Relaxed crystal structures

Pd6PbSn (P4/mmm), relaxed in r2SCAN:
{"group": "P4/mmm", "cell": {"a": 4.037, "c": 8.073}, "sites": [["Pd", "1a", 0, 0, 0], ["Pd", "1b", 0, 0, 0.5], ["Pd", "4i", 0, 0.5, 0.2428], ["Sn", "1c", 0.5, 0.5, 0], ["Pb", "1d", 0.5, 0.5, 0.5]]}

ScZrPd6 (P4/mmm), relaxed in r2SCAN:
{"group": "P4/mmm", "cell": {"a": 3.983, "c": 7.976}, "sites": [["Pd", "1a", 0, 0, 0], ["Pd", "1b", 0, 0, 0.5], ["Pd", "4i", 0, 0.5, 0.2506], ["Sc", "1c", 0.5, 0.5, 0], ["Zr", "1d", 0.5, 0.5, 0.5]]}

YZrPd6 (Fm-3m), relaxed in r2SCAN:
{"group": "Fm-3m", "cell": {"a": 8.081}, "sites": [["Pd", "24d", 0, 0.25, 0.25], ["Y", "4a", 0, 0, 0], ["Zr", "4b", 0.5, 0.5, 0.5]]}

YHfPd6 (Fm-3m), relaxed in r2SCAN:
{"group": "Fm-3m", "cell": {"a": 8.062}, "sites": [["Pd", "24d", 0, 0.25, 0.25], ["Y", "4a", 0, 0, 0], ["Hf", "4b", 0.5, 0.5, 0.5]]}

CaNbPd6 (Fm-3m), relaxed in r2SCAN:
{"group": "Fm-3m", "cell": {"a": 7.978}, "sites": [["Pd", "24d", 0, 0.25, 0.25], ["Ca", "4a", 0, 0, 0], ["Nb", "4b", 0.5, 0.5, 0.5]]}

CaNbPd6 (Fm-3m), relaxed in PBEsol:
{"group": "Fm-3m", "cell": {"a": 7.916}, "sites": [["Pd", "24d", 0, 0.25, 0.25], ["Ca", "4a", 0, 0, 0], ["Nb", "4b", 0.5, 0.5, 0.5]]}

LuZrPd6 (Fm-3m), relaxed in r2SCAN:
{"group": "Fm-3m", "cell": {"a": 8.039}, "sites": [["Pd", "24d", 0, 0.25, 0.25], ["Lu", "4a", 0, 0, 0], ["Zr", "4b", 0.5, 0.5, 0.5]]}

YZrPd6 (P63/mmc), relaxed in r2SCAN:
{"group": "P6_3/mmc", "cell": {"a": 5.715, "c": 9.375}, "sites": [["Y", "2a", 0, 0, 0], ["Zr", "2c", "1/3", "2/3", 0.25], ["Pd", "6g", 0.5, 0, 0], ["Pd", "6h", 0.8267, 0.6534, 0.25]]}
